Relaxed crystal structures

Y3Cu2Zn2P5 (R3m), relaxed in r2SCAN:
{"group": "R3m", "cell": {"a": 3.964, "c": 49.085}, "sites": [["Y", "3a", 0, 0, 0], ["Y", "3a", 0, 0, 0.133], ["Y", "3a", 0, 0, 0.8668], ["Cu", "3a", 0, 0, 0.7125], ["Cu", "3a", 0, 0, 0.5793], ["Zn", "3a", 0, 0, 0.4144], ["Zn", "3a", 0, 0, 0.2813], ["P", "3a", 0, 0, 0.3659], ["P", "3a", 0, 0, 0.7638], ["P", "3a", 0, 0, 0.4987], ["P", "3a", 0, 0, 0.2329], ["P", "3a", 0, 0, 0.6309]]}

Y3Cu2Zn2P5 (R-3m), relaxed in r2SCAN:
{"group": "R-3m", "cell": {"a": 3.963, "c": 49.184}, "sites": [["Y", "3a", 0, 0, 0], ["Y", "6c", 0, 0, 0.1331], ["Cu", "6c", 0, 0, 0.4205], ["Zn", "6c", 0, 0, 0.7183], ["P", "6c", 0, 0, 0.3677], ["P", "6c", 0, 0, 0.7659], ["P", "3b", 0, 0, 0.5]]}

Ni2PtP6 (P21/c), relaxed in r2SCAN:
{"group": "P2_1/c", "cell": {"a": 8.578, "b": 5.55, "c": 5.592, "beta": 104.39}, "sites": [["Pt", "2a", 0, 0, 0], ["Ni", "4e", 0.3343, 0.4977, 0.1245], ["P", "4e", 0.081, 0.6056, 0.9227], ["P", "4e", 0.2688, 0.3833, 0.4857], ["P", "4e", 0.4061, 0.6227, 0.7781]]}

PdP2 (Pnma), relaxed in r2SCAN:
{"group": "Pnma", "cell": {"a": 5.918, "b": 5.841, "c": 5.901}, "sites": [["Pd", "4a", 0, 0, 0], ["P", "8d", 0.6267, 0.0564, 0.1261]]}

Ni2PtP6 (P21), relaxed in r2SCAN:
{"group": "P2_1", "cell": {"a": 8.62, "b": 5.556, "c": 5.586, "beta": 104.6}, "sites": [["Ni", "2a", -0.0016, 0, 0.7476], ["Pt", "2a", 0.3273, 0.4999, 0.8695], ["Ni", "2a", 0.6713, 0.4999, 0.6284], ["P", "2a", 0.0634, 0.6177, 0.659], ["P", "2a", 0.9229, 0.3839, 0.8376], ["P", "2a", 0.2579, 0.3823, 0.2417], ["P", "2a", 0.746, 0.6043, 0.2747], ["P", "2a", 0.4085, 0.6245, 0.5136], ["P", "2a", 0.6025, 0.3886, 0.9744]]}

PdP2 (C2/c), relaxed in r2SCAN:
{"group": "C2/c", "cell": {"a": 18.085, "b": 5.874, "c": 5.897, "beta": 101.77}, "sites": [["Pd", "4c", 0.25, 0.25, 0], ["Pd", "8f", 0.0816, 0.2494, 0.8959], ["P", "8f", 0.0616, 0.1247, 0.2566], ["P", "8f", 0.1025, 0.3767, 0.5365], ["P", "8f", 0.2309, 0.3768, 0.6152]]}

NiPdP4 (P21/c), relaxed in r2SCAN:
{"group": "P2_1/n", "cell": {"a": 5.743, "b": 5.768, "c": 5.762, "beta": 86.93}, "sites": [["Pd", "2a", 0, 0, 0], ["Ni", "2d", 0, 0, 0.5], ["P", "4e", 0.1373, 0.6247, 0.0504], ["P", "4e", 0.1246, 0.6383, 0.4432]]}
